Relaxed surfaces of Hf3SiN (Cmcm)

Miller indices refer to the conventional cell with roughly a = 3.4 Å, b = 11.0 Å, c = 8.5 Å. A slab's termination, or an adsorbate's site, needn't be the most stable one. Unless it was free, the lattice is the bulk crystal's, which may come from another functional.

A (010) slab (12 Hf, 4 N and 4 Si atoms), relaxed in RPBE:
20
Lattice="3.4377 0 0 0 8.5535 0 0 0 26.2164" pbc="T T F"
Si 0 6.415 7.682
Hf 1.719 4.753 8.914
Hf 1.719 8.077 8.914
Hf 0 2.138 9.839
N 0 0.022 10.322
N 0 4.255 10.322
Hf 0 6.415 10.942
Hf 1.719 0.449 11.84
Hf 1.719 3.827 11.84
Si 0 2.138 13.14
Si 1.719 6.415 13.077
Hf 0 4.726 14.377
Hf 0 8.104 14.377
Hf 1.719 2.138 15.274
N 1.719 4.299 15.894
N 1.719 8.531 15.894
Hf 1.719 6.415 16.378
Hf 0 0.476 17.302
Hf 0 3.8 17.302
Si 1.719 2.138 18.534

A (010) slab with H added as an adsorbate (1 H, 24 Hf, 8 N and 8 Si atoms), relaxed in RPBE with the first 20 atoms held:
41
Lattice="6.8754 0 0 0 8.5535 0 0 0 26.2164" pbc="T T F"
Si 0 6.415 6.432
Si 3.438 6.415 6.432
Hf 1.719 4.753 7.664
Hf 5.157 4.753 7.664
Hf 1.719 8.077 7.664
Hf 5.157 8.077 7.664
Hf 0 2.138 8.589
Hf 3.438 2.138 8.589
N 0 0.022 9.072
N 3.438 0.022 9.072
N 0 4.255 9.072
N 3.438 4.255 9.072
Hf 0 6.415 9.692
Hf 3.438 6.415 9.692
Hf 1.719 0.449 10.59
Hf 5.157 0.449 10.59
Hf 1.719 3.827 10.59
Hf 5.157 3.827 10.59
Si 1.719 6.415 11.827
Si 5.157 6.415 11.827
Si 0 2.137 11.893
Si 3.438 2.143 11.889
Hf 0 4.73 13.124
Hf 0 8.09 13.137
Hf 3.438 8.097 13.134
Hf 3.438 4.748 13.16
Hf 1.725 2.138 14.011
Hf 5.151 2.138 14.011
N 1.729 8.529 14.639
N 5.147 8.529 14.639
N 1.714 4.293 14.66
N 5.162 4.293 14.66
Hf 1.664 6.417 15.193
Hf 5.212 6.417 15.193
Hf 0 0.517 16.032
Hf 3.438 0.457 16.049
Hf 0 3.753 16.055
Hf 3.438 3.786 16.055
H 0 5.8 16.399
Si 1.74 2.125 17.301
Si 5.135 2.125 17.301
